Relaxed structures from a DFT study of gaseous IrCl(CO)2; name: dicarbonylchloroiridium

They can include metastable forms and fragments. An ion may have rearranged or come apart. Learned potentials proposed many of the starting structures.

The neutral form of IrCl(CO)2 (2 C, 1 Cl, 1 Ir and 2 O atoms, singlet), relaxed in ωB97X-D3(BJ):
6
pbc="F F F"
Ir 0.173 0.475 -0.628
Cl 0.652 1.786 -2.37
C 1.003 -0.168 0.864
O 1.574 -0.539 1.779
C -1.242 -0.486 0.005
O -2.16 -1.067 0.351

The cation of IrCl(CO)2 (2 C, 1 Cl, 1 Ir and 2 O atoms, charge +1, doublet), relaxed in ωB97X-D3(BJ):
6
pbc="F F F"
Ir 0.021 0.884 -0.114
Cl -0.415 2.092 -1.875
C 1.136 -0.104 1.162
O 1.831 -0.668 1.837
C -0.976 -0.646 -0.399
O -1.596 -1.558 -0.61

The anion of IrCl(CO)2 (2 C, 1 Cl, 1 Ir and 2 O atoms, charge -1, doublet), relaxed in ωB97X-D3(BJ):
6
pbc="F F F"
Ir 0.22 0.534 -0.462
Cl 0.255 2.176 -2.161
C 1.219 -0.273 0.837
O 1.752 -0.856 1.691
C -1.294 -0.438 -0.127
O -2.151 -1.142 0.222
